Relaxed structures: amorphous Al0.5Zr0.5O1.07N0.46 on 4H-SiC

The learned potential PET-MAD made the insulator by melting and quenching. DFT then relaxed each cell, the stacks only partly.

A periodic stack with two interfaces, and hydrogen caps where the channel is cut (Al21C120H24N23O51Si120Zr21), relaxed in r2SCAN:
380
Lattice="9.2284 5.328 0 -9.2284 5.328 0 0 0 43.5738" pbc="T T T"
Si -3.065 5.346 0.02
Si 3.121 5.306 0.001
Si -4.627 7.96 0.048
Si 1.544 7.985 0.009
Si 4.607 7.983 0.028
Si -1.541 8.006 0.059
C 0.012 1.775 0.601
C 3.061 1.769 0.638
C -7.674 4.432 0.608
C -4.604 4.445 0.619
C -1.516 4.426 0.559
C 1.555 4.442 0.579
C 4.64 4.424 0.623
C 0.001 7.11 0.64
C 3.083 7.083 0.63
C 6.162 7.096 0.608
C -1.513 9.78 0.632
C -3.079 7.1 0.653
Si -3.07 1.773 2.502
Si -0.001 1.777 2.499
Si 3.07 1.774 2.519
Si -4.613 4.442 2.511
Si -1.531 4.433 2.486
Si 1.539 4.44 2.495
Si 4.62 4.44 2.515
Si 7.697 4.444 2.514
Si -3.079 7.101 2.53
Si 0.001 7.102 2.515
Si 3.078 7.097 2.515
Si 1.538 9.767 2.505
C -1.538 0.888 3.142
C 1.538 0.888 3.142
C -6.152 3.552 3.142
C -3.076 3.552 3.142
C 0 3.552 3.142
C 3.076 3.552 3.142
C 6.152 3.552 3.142
C -4.614 6.216 3.142
C -1.538 6.216 3.142
C 1.538 6.216 3.142
C 4.614 6.216 3.142
C 0 8.88 3.142
Si -1.538 0.888 5.036
Si 1.538 0.888 5.036
Si -6.152 3.552 5.036
Si -3.076 3.552 5.036
Si 0 3.552 5.036
Si 3.076 3.552 5.036
Si 6.152 3.552 5.036
Si -4.614 6.216 5.036
Si -1.538 6.216 5.036
Si 1.538 6.216 5.036
Si 4.614 6.216 5.036
Si 0 8.88 5.036
C -3.076 1.776 5.666
C 0 1.776 5.666
C 3.076 1.776 5.666
C -7.69 4.44 5.666
C -4.614 4.44 5.666
C -1.538 4.44 5.666
C 1.538 4.44 5.666
C 4.614 4.44 5.666
C 7.69 4.44 5.666
C -3.076 7.104 5.666
C 0 7.104 5.666
C 3.076 7.104 5.666
Si -3.076 1.776 7.554
Si 0 1.776 7.554
Si 3.076 1.776 7.554
Si -7.69 4.44 7.554
Si -4.614 4.44 7.554
Si -1.538 4.44 7.554
Si 1.538 4.44 7.554
Si 4.614 4.44 7.554
Si 7.69 4.44 7.554
Si -3.076 7.104 7.554
Si 0 7.104 7.554
Si 3.076 7.104 7.554
C 0 0 8.178
C -4.614 2.664 8.178
C -1.538 2.664 8.178
C 1.538 2.664 8.178
C 4.614 2.664 8.178
C -6.152 5.328 8.178
C -3.076 5.328 8.178
C 0 5.328 8.178
C 3.076 5.328 8.178
C 6.152 5.328 8.178
C -1.538 7.992 8.178
C 1.538 7.992 8.178
Si 0 0 10.071
Si -4.614 2.664 10.071
Si -1.538 2.664 10.071
Si 1.538 2.664 10.071
Si 4.614 2.664 10.071
Si -6.152 5.328 10.071
Si -3.076 5.328 10.071
Si 0 5.328 10.071
Si 3.076 5.328 10.071
Si 6.152 5.328 10.071
Si -1.538 7.992 10.071
Si 1.538 7.992 10.071
C -3.076 1.776 10.702
C 0 1.776 10.702
C 3.076 1.776 10.702
C -7.69 4.44 10.702
C -4.614 4.44 10.702
C -1.538 4.44 10.702
C 1.538 4.44 10.702
C 4.614 4.44 10.702
C 7.69 4.44 10.702
C -3.076 7.104 10.702
C 0 7.104 10.702
C 3.076 7.104 10.702
H -3.076 1.776 11.772
H 0 1.776 11.772
H 3.076 1.776 11.772
H -7.69 4.44 11.772
H -4.614 4.44 11.772
H -1.538 4.44 11.772
H 1.538 4.44 11.772
H 4.614 4.44 11.772
H 7.69 4.44 11.772
H -3.076 7.104 11.772
H 0 7.104 11.772
H 3.076 7.104 11.772
H -3.076 1.776 15.632
H 0 1.776 15.632
H 3.076 1.776 15.632
H -7.69 4.44 15.632
H -4.614 4.44 15.632
H -1.538 4.44 15.632
H 1.538 4.44 15.632
H 4.614 4.44 15.632
H 7.69 4.44 15.632
H -3.076 7.104 15.632
H 0 7.104 15.632
H 3.076 7.104 15.632
C -3.076 1.776 16.702
C 0 1.776 16.702
C 3.076 1.776 16.702
C -7.69 4.44 16.702
C -4.614 4.44 16.702
C -1.538 4.44 16.702
C 1.538 4.44 16.702
C 4.614 4.44 16.702
C 7.69 4.44 16.702
C -3.076 7.104 16.702
C 0 7.104 16.702
C 3.076 7.104 16.702
Si 0 0 17.333
Si -4.614 2.664 17.333
Si -1.538 2.664 17.333
Si 1.538 2.664 17.333
Si 4.614 2.664 17.333
Si -6.152 5.328 17.333
Si -3.076 5.328 17.333
Si 0 5.328 17.333
Si 3.076 5.328 17.333
Si 6.152 5.328 17.333
Si -1.538 7.992 17.333
Si 1.538 7.992 17.333
C 0 0 19.227
C -4.614 2.664 19.227
C -1.538 2.664 19.227
C 1.538 2.664 19.227
C 4.614 2.664 19.227
C -6.152 5.328 19.227
C -3.076 5.328 19.227
C 0 5.328 19.227
C 3.076 5.328 19.227
C 6.152 5.328 19.227
C -1.538 7.992 19.227
C 1.538 7.992 19.227
Si -3.076 1.776 19.85
Si 0 1.776 19.85
Si 3.076 1.776 19.85
Si -7.69 4.44 19.85
Si -4.614 4.44 19.85
Si -1.538 4.44 19.85
Si 1.538 4.44 19.85
Si 4.614 4.44 19.85
Si 7.69 4.44 19.85
Si -3.076 7.104 19.85
Si 0 7.104 19.85
Si 3.076 7.104 19.85
C -3.076 1.776 21.738
C 0 1.776 21.738
C 3.076 1.776 21.738
C -7.69 4.44 21.738
C -4.614 4.44 21.738
C -1.538 4.44 21.738
C 1.538 4.44 21.738
C 4.614 4.44 21.738
C 7.69 4.44 21.738
C -3.076 7.104 21.738
C 0 7.104 21.738
C 3.076 7.104 21.738
Si -1.538 0.888 22.369
Si 1.538 0.888 22.369
Si -6.152 3.552 22.369
Si -3.076 3.552 22.369
Si 0 3.552 22.369
Si 3.076 3.552 22.369
Si 6.152 3.552 22.369
Si -4.614 6.216 22.369
Si -1.538 6.216 22.369
Si 1.538 6.216 22.369
Si 4.614 6.216 22.369
Si 0 8.88 22.369
C -1.538 0.888 24.262
C 1.538 0.888 24.262
C -6.152 3.552 24.262
C -3.076 3.552 24.262
C 0 3.552 24.262
C 3.076 3.552 24.262
C 6.152 3.552 24.262
C -4.614 6.216 24.262
C -1.538 6.216 24.262
C 1.538 6.216 24.262
C 4.614 6.216 24.262
C 0 8.88 24.262
Si -3.079 1.782 24.892
Si 0.003 1.776 24.906
Si 3.072 1.779 24.903
Si -7.696 4.442 24.878
Si -4.622 4.442 24.866
Si -1.535 4.429 24.874
Si 1.542 4.43 24.906
Si 4.616 4.439 24.928
Si 7.683 4.44 24.91
Si -3.074 7.109 24.916
Si -0.01 7.11 24.886
Si 3.071 7.103 24.874
C -1.528 4.416 26.739
C -4.645 4.454 26.734
C 3.048 7.111 26.748
C 1.509 9.775 26.746
C -3.106 1.811 26.786
C -0.008 1.768 26.808
C 3.062 1.78 26.796
C 1.54 4.426 26.806
C 7.656 4.456 26.821
C -0.037 7.121 26.776
C 4.614 4.446 26.868
C -3.08 7.113 26.858
Si -4.664 2.699 27.322
Si -3.073 5.275 27.345
Si -0.012 5.336 27.346
Si -1.547 2.652 27.415
Si -6.183 5.322 27.391
Si 3.059 5.345 27.426
Si 9.205 5.316 27.396
Si 1.493 8.011 27.358
Si 1.532 2.64 27.498
Si 4.573 2.655 27.462
Si 6.141 5.395 27.503
Si -1.537 8.027 27.468
N -3.057 5.122 29.022
O -6.28 5.287 29.014
O -0.032 5.298 28.968
O 1.497 7.985 28.988
O 4.338 8.132 29.006
O -1.498 2.584 29.087
O 3.046 5.532 29.057
O 6.24 5.647 29.096
O -4.68 7.878 29.149
O 0.011 10.575 29.066
O -1.55 8.091 29.184
N 1.531 2.514 29.255
Al 2.884 7.18 29.661
Al -7.598 5.943 29.965
Al -4.002 3.993 30.066
Zr -3.153 6.819 30.051
Al -2.121 1.262 30.337
Zr -0.021 3.85 30.258
Al -0.533 9.237 30.43
Al 2.829 3.091 30.556
O -3.377 2.594 31.126
O -4.449 5.393 31.13
O 7.305 4.84 31.308
N 0.913 10.123 31.315
O 2.545 1.559 31.532
O 4.135 3.925 31.456
N 1.586 4.293 31.485
O -1.566 5.008 31.452
N 2.958 7.279 31.465
N -0.774 2.117 31.637
O -0.054 7.79 31.657
O -2.696 7.445 31.969
Al 3.123 5.401 32.051
Al 4.504 7.62 32.475
Zr 5.817 4.132 32.642
Zr 1.669 8.58 32.556
Zr 0.622 0.948 32.736
Zr -1.969 3.37 32.733
O 4.847 5.914 32.655
Zr -1.083 6.549 32.882
Zr -5.189 5.994 32.952
O -4.028 3.963 33.142
Al 1.172 4.106 33.282
O -6.883 5.059 33.461
O 2.324 5.359 33.729
N -0.546 4.597 33.752
O -4.428 7.799 33.771
O 3.471 7.801 34.016
O 1.334 2.526 34.096
O 8.824 5.452 34.327
O 0.712 8.198 34.333
O -2.467 2.332 34.502
O 6.236 4.785 34.579
N -1.784 6.77 34.899
Zr -4.333 3.54 35.234
N -4.717 5.591 35.212
Al -3.611 7.131 35.242
Al 7.379 6.175 35.415
Al 0.477 9.649 35.43
Zr 2.447 6.569 35.462
Zr -1.088 4.726 35.741
Al 1.043 2.592 35.86
Al 5.217 4.588 36.045
O -0.384 1.645 36.352
Al -0.929 7.524 36.416
O -2.743 3.886 36.591
N 0.69 4.257 36.621
N -7.458 4.884 36.618
N 3.547 5.216 36.55
Al -5.892 5.843 36.618
N 3.61 8.029 36.67
N -3.728 8.238 36.738
O 2.503 2.117 36.766
N 0.902 7.027 36.788
N 6.283 5.794 37.023
N -0.697 9.269 36.979
O -1.431 6.067 37.445
Zr 2.649 3.928 37.985
O -4.381 5.723 38.038
Zr 4.646 6.776 38.005
Zr 1.793 8.536 37.963
Zr 0.258 0.598 38.084
Al 7.033 4.336 38.055
Al 0.29 5.787 38.095
Al -2.918 4.601 38.198
Al -4.082 7.452 38.337
O -3.659 3.078 38.983
O 4.212 5.085 39.174
N 0.752 2.102 39.319
O 3.655 2.46 39.315
N 1.392 4.874 39.284
O -7.51 4.959 39.269
O 7.843 5.407 39.339
O 2.977 7.481 39.253
O -2.892 8.388 39.323
O 0.205 7.18 39.432
N -1.678 4.686 39.636
Zr 0.061 3.649 40.471
Zr -6.93 6.531 40.462
Zr 2.006 6.444 40.678
Zr -1.304 6.57 40.671
Zr 4.976 4.122 40.8
Zr -3.164 3.566 40.895
Al 7.804 5.933 41.063
N -1.549 2.502 41.686
N 6.249 5.271 41.808
N 0.092 5.466 41.766
O 0.02 0.086 41.907
O 1.51 2.654 41.876
O 3.239 5.26 41.893
O -6.162 5.427 41.933
O -3.002 5.365 41.92
O 4.513 2.612 41.979
O -4.6 2.716 41.968
O 1.588 7.888 41.964
O -1.63 7.967 42.008
Si -1.526 2.624 43.498
Si -9.194 5.32 43.547
Si 6.18 5.316 43.543
Si 0.027 5.362 43.51
Si 1.545 2.661 43.552
Si -6.145 5.326 43.561

A periodic stack with two interfaces, and hydrogen caps where the channel is cut (Al21C120H24N23O51Si120Zr21), relaxed in r2SCAN:
380
Lattice="9.2284 5.328 0 -9.2284 5.328 0 0 0 44.5686" pbc="T T T"
Si 1.567 2.669 0.003
Si 4.584 2.663 0.047
Si 3.073 5.337 0.026
Si -6.092 5.322 0.07
Si -0.009 10.646 0.115
C -1.509 4.428 0.54
C -3.031 1.778 0.554
C 0.033 1.766 0.628
C -4.576 4.421 0.647
C 1.548 4.435 0.648
C 4.628 4.466 0.621
C 0.018 7.116 0.574
C 3.078 7.118 0.604
C -1.532 9.744 0.643
C 1.555 9.757 0.617
C -6.161 7.087 0.672
C -3.076 7.11 0.656
Si -3.064 1.778 2.475
Si 0.004 1.778 2.516
Si -4.602 4.437 2.521
Si -1.534 4.432 2.473
Si 1.538 4.436 2.519
Si 4.62 4.448 2.504
Si -6.156 7.101 2.532
Si -3.074 7.106 2.518
Si 0.004 7.108 2.492
Si 3.073 7.107 2.506
Si -1.543 9.759 2.519
Si 1.541 9.761 2.523
C -1.538 0.888 3.142
C 1.538 0.888 3.142
C -6.152 3.552 3.142
C -3.076 3.552 3.142
C 0 3.552 3.142
C 3.076 3.552 3.142
C 6.152 3.552 3.142
C -4.614 6.216 3.142
C -1.538 6.216 3.142
C 1.538 6.216 3.142
C 4.614 6.216 3.142
C 0 8.88 3.142
Si -1.538 0.888 5.036
Si 1.538 0.888 5.036
Si -6.152 3.552 5.036
Si -3.076 3.552 5.036
Si 0 3.552 5.036
Si 3.076 3.552 5.036
Si 6.152 3.552 5.036
Si -4.614 6.216 5.036
Si -1.538 6.216 5.036
Si 1.538 6.216 5.036
Si 4.614 6.216 5.036
Si 0 8.88 5.036
C -3.076 1.776 5.666
C 0 1.776 5.666
C 3.076 1.776 5.666
C -7.69 4.44 5.666
C -4.614 4.44 5.666
C -1.538 4.44 5.666
C 1.538 4.44 5.666
C 4.614 4.44 5.666
C 7.69 4.44 5.666
C -3.076 7.104 5.666
C 0 7.104 5.666
C 3.076 7.104 5.666
Si -3.076 1.776 7.554
Si 0 1.776 7.554
Si 3.076 1.776 7.554
Si -7.69 4.44 7.554
Si -4.614 4.44 7.554
Si -1.538 4.44 7.554
Si 1.538 4.44 7.554
Si 4.614 4.44 7.554
Si 7.69 4.44 7.554
Si -3.076 7.104 7.554
Si 0 7.104 7.554
Si 3.076 7.104 7.554
C 0 0 8.178
C -4.614 2.664 8.178
C -1.538 2.664 8.178
C 1.538 2.664 8.178
C 4.614 2.664 8.178
C -6.152 5.328 8.178
C -3.076 5.328 8.178
C 0 5.328 8.178
C 3.076 5.328 8.178
C 6.152 5.328 8.178
C -1.538 7.992 8.178
C 1.538 7.992 8.178
Si 0 0 10.071
Si -4.614 2.664 10.071
Si -1.538 2.664 10.071
Si 1.538 2.664 10.071
Si 4.614 2.664 10.071
Si -6.152 5.328 10.071
Si -3.076 5.328 10.071
Si 0 5.328 10.071
Si 3.076 5.328 10.071
Si 6.152 5.328 10.071
Si -1.538 7.992 10.071
Si 1.538 7.992 10.071
C -3.076 1.776 10.702
C 0 1.776 10.702
C 3.076 1.776 10.702
C -7.69 4.44 10.702
C -4.614 4.44 10.702
C -1.538 4.44 10.702
C 1.538 4.44 10.702
C 4.614 4.44 10.702
C 7.69 4.44 10.702
C -3.076 7.104 10.702
C 0 7.104 10.702
C 3.076 7.104 10.702
H -3.076 1.776 11.772
H 0 1.776 11.772
H 3.076 1.776 11.772
H -7.69 4.44 11.772
H -4.614 4.44 11.772
H -1.538 4.44 11.772
H 1.538 4.44 11.772
H 4.614 4.44 11.772
H 7.69 4.44 11.772
H -3.076 7.104 11.772
H 0 7.104 11.772
H 3.076 7.104 11.772
H -3.076 1.776 15.632
H 0 1.776 15.632
H 3.076 1.776 15.632
H -7.69 4.44 15.632
H -4.614 4.44 15.632
H -1.538 4.44 15.632
H 1.538 4.44 15.632
H 4.614 4.44 15.632
H 7.69 4.44 15.632
H -3.076 7.104 15.632
H 0 7.104 15.632
H 3.076 7.104 15.632
C -3.076 1.776 16.702
C 0 1.776 16.702
C 3.076 1.776 16.702
C -7.69 4.44 16.702
C -4.614 4.44 16.702
C -1.538 4.44 16.702
C 1.538 4.44 16.702
C 4.614 4.44 16.702
C 7.69 4.44 16.702
C -3.076 7.104 16.702
C 0 7.104 16.702
C 3.076 7.104 16.702
Si 0 0 17.333
Si -4.614 2.664 17.333
Si -1.538 2.664 17.333
Si 1.538 2.664 17.333
Si 4.614 2.664 17.333
Si -6.152 5.328 17.333
Si -3.076 5.328 17.333
Si 0 5.328 17.333
Si 3.076 5.328 17.333
Si 6.152 5.328 17.333
Si -1.538 7.992 17.333
Si 1.538 7.992 17.333
C 0 0 19.227
C -4.614 2.664 19.227
C -1.538 2.664 19.227
C 1.538 2.664 19.227
C 4.614 2.664 19.227
C -6.152 5.328 19.227
C -3.076 5.328 19.227
C 0 5.328 19.227
C 3.076 5.328 19.227
C 6.152 5.328 19.227
C -1.538 7.992 19.227
C 1.538 7.992 19.227
Si -3.076 1.776 19.85
Si 0 1.776 19.85
Si 3.076 1.776 19.85
Si -7.69 4.44 19.85
Si -4.614 4.44 19.85
Si -1.538 4.44 19.85
Si 1.538 4.44 19.85
Si 4.614 4.44 19.85
Si 7.69 4.44 19.85
Si -3.076 7.104 19.85
Si 0 7.104 19.85
Si 3.076 7.104 19.85
C -3.076 1.776 21.738
C 0 1.776 21.738
C 3.076 1.776 21.738
C -7.69 4.44 21.738
C -4.614 4.44 21.738
C -1.538 4.44 21.738
C 1.538 4.44 21.738
C 4.614 4.44 21.738
C 7.69 4.44 21.738
C -3.076 7.104 21.738
C 0 7.104 21.738
C 3.076 7.104 21.738
Si -1.538 0.888 22.369
Si 1.538 0.888 22.369
Si -6.152 3.552 22.369
Si -3.076 3.552 22.369
Si 0 3.552 22.369
Si 3.076 3.552 22.369
Si 6.152 3.552 22.369
Si -4.614 6.216 22.369
Si -1.538 6.216 22.369
Si 1.538 6.216 22.369
Si 4.614 6.216 22.369
Si 0 8.88 22.369
C -1.538 0.888 24.262
C 1.538 0.888 24.262
C -6.152 3.552 24.262
C -3.076 3.552 24.262
C 0 3.552 24.262
C 3.076 3.552 24.262
C 6.152 3.552 24.262
C -4.614 6.216 24.262
C -1.538 6.216 24.262
C 1.538 6.216 24.262
C 4.614 6.216 24.262
C 0 8.88 24.262
Si -0.002 1.775 24.867
Si 3.075 1.776 24.864
Si -4.613 4.441 24.873
Si -1.538 4.446 24.884
Si 1.535 4.438 24.891
Si 4.615 4.437 24.907
Si 7.675 4.442 24.904
Si -3.063 7.113 24.899
Si -0.009 7.104 24.942
Si 3.072 7.098 24.901
Si 6.144 7.101 24.887
Si 1.535 9.757 24.887
C -4.615 4.451 26.738
C -6.159 7.095 26.735
C -0.022 1.768 26.756
C -1.549 4.446 26.766
C 1.519 4.425 26.77
C 4.598 4.426 26.831
C 7.635 4.466 26.795
C -3.047 7.132 26.798
C 3.064 7.087 26.816
C 6.112 7.109 26.781
C 1.518 9.747 26.778
C -0.028 7.105 26.888
Si -1.574 2.67 27.299
Si 9.178 5.306 27.336
Si -4.605 7.951 27.338
Si 1.525 2.635 27.357
Si -4.646 2.702 27.382
Si -6.152 5.313 27.355
Si -3.07 5.347 27.385
Si 3.042 5.3 27.421
Si -0.02 5.292 27.496
Si 6.102 5.357 27.53
Si 1.533 7.973 27.454
Si -1.549 8.071 27.554
O -1.606 2.671 28.976
O -4.597 2.786 29.04
O -3.131 5.464 28.992
O -4.709 7.83 29.047
O 0.006 10.625 28.99
N 1.516 2.517 29.146
O 2.944 5.106 29.09
N -6.132 5.367 29.072
O 1.632 7.906 29.115
N 0.054 5.078 29.196
N 5.96 5.559 29.246
O -1.543 8.399 29.173
Al 3.066 3.432 29.684
Al -7.756 6.017 29.722
Al -3.126 2.015 29.763
Al -0.119 3.338 29.825
Al -4.526 6.019 29.842
Zr 1.19 6.256 30.443
Al -0.428 9.26 30.421
Zr -6.048 3.76 30.642
Zr 5.829 4.483 30.986
N -7.939 4.803 31.122
O -0.194 7.556 31.215
O -0.225 2.509 31.322
O 3.77 3.398 31.266
O -3.258 2.513 31.384
N -4.671 5.046 31.391
O 2.795 7.261 31.564
N 7.629 4.912 31.701
O 1.422 4.754 31.853
O -1.282 5.049 32.224
Al 2.596 3.627 32.538
O 4.941 5.63 32.515
Zr -3.142 4.114 32.576
Al -1.075 6.825 32.58
Zr 0.505 0.517 32.718
Al -0.138 3.563 32.825
O -2.713 7.379 32.92
Al 3.621 6.79 33.051
N 1.424 2.314 33.21
Zr 6.753 6.089 33.608
N -1.696 2.629 33.66
O -4.872 2.965 33.68
O 0.108 7.281 33.881
O 3.451 3.687 34.08
O -7.498 4.676 34.078
O 8.485 5.143 34.263
O 2.647 6.104 34.429
O -5.407 6.347 34.363
O 0.03 4.507 34.498
Al 2.562 2.221 34.612
N -3.045 4.934 34.718
Zr -3.396 6.96 34.738
Al 0.853 6.005 34.896
Zr -5.59 4.406 34.968
Al -1.553 3.787 35.138
Zr 0.321 8.929 35.259
N 5.765 5.494 35.393
O -1.817 8.21 35.492
Zr 3.967 4.852 35.739
O 2.272 8.704 36.186
O 2.042 2.299 36.28
O 4.627 2.854 36.258
O -1.096 2.782 36.492
N 0.502 6.673 36.599
Zr 6.928 4.289 36.805
O -5.078 5.353 36.781
N -0.34 10.268 37.138
Al -5.766 6.984 37.242
O 3.352 6.235 37.301
Zr 0.228 1.691 37.394
Al 1.984 7.413 37.404
N -2.02 4.891 38.206
O -2.059 7.987 38.161
O 5.528 4.562 38.307
O -7.198 6.144 38.305
Zr -0.782 6.426 38.301
Zr -4.085 4.717 38.492
O -4.891 7.198 38.77
N -3.708 2.698 38.951
Zr 4.576 6.211 38.962
N 1.46 8.017 39.133
Al -1.888 3.235 39.178
Zr 0.473 9.867 39.228
N -0.424 2.115 39.335
Al -3.455 8.176 39.294
Al -6.342 6.383 39.893
N -5.126 5.007 40.234
O 0.082 5.859 40.154
N 3.216 5.778 40.358
O -2.641 6.897 40.438
O 2.252 2.665 40.479
O -1.058 9.691 40.454
O 5.254 3.628 40.786
O -2.182 4.014 40.809
N -7.834 5.547 40.805
Zr 1.703 6.848 40.906
Zr 0.375 1.998 41.351
Zr -1.409 5.726 41.648
Zr 3.378 3.866 41.701
Zr -4.095 4.106 41.69
Al -3.361 7.618 41.984
Al -1.512 9.704 42.142
Al -7.598 4.617 42.326
O -1.135 2.499 42.814
N -3.14 5.527 42.838
N -1.66 7.962 42.767
O 1.571 8.184 42.764
O 1.606 2.748 42.922
O 6.412 5.266 42.9
O 0.129 5.453 42.9
O 4.595 7.972 42.918
N 4.425 2.666 42.956
O -6.093 5.146 43.002
O 2.942 5.375 42.972
O 0.005 10.517 42.971
Si -1.452 2.628 44.427
Si 6.186 5.324 44.516
Si -1.561 7.968 44.513
Si 1.557 7.99 44.516
Si 0.05 5.335 44.55
Si -3.073 5.358 44.561
Si 4.638 7.971 44.552
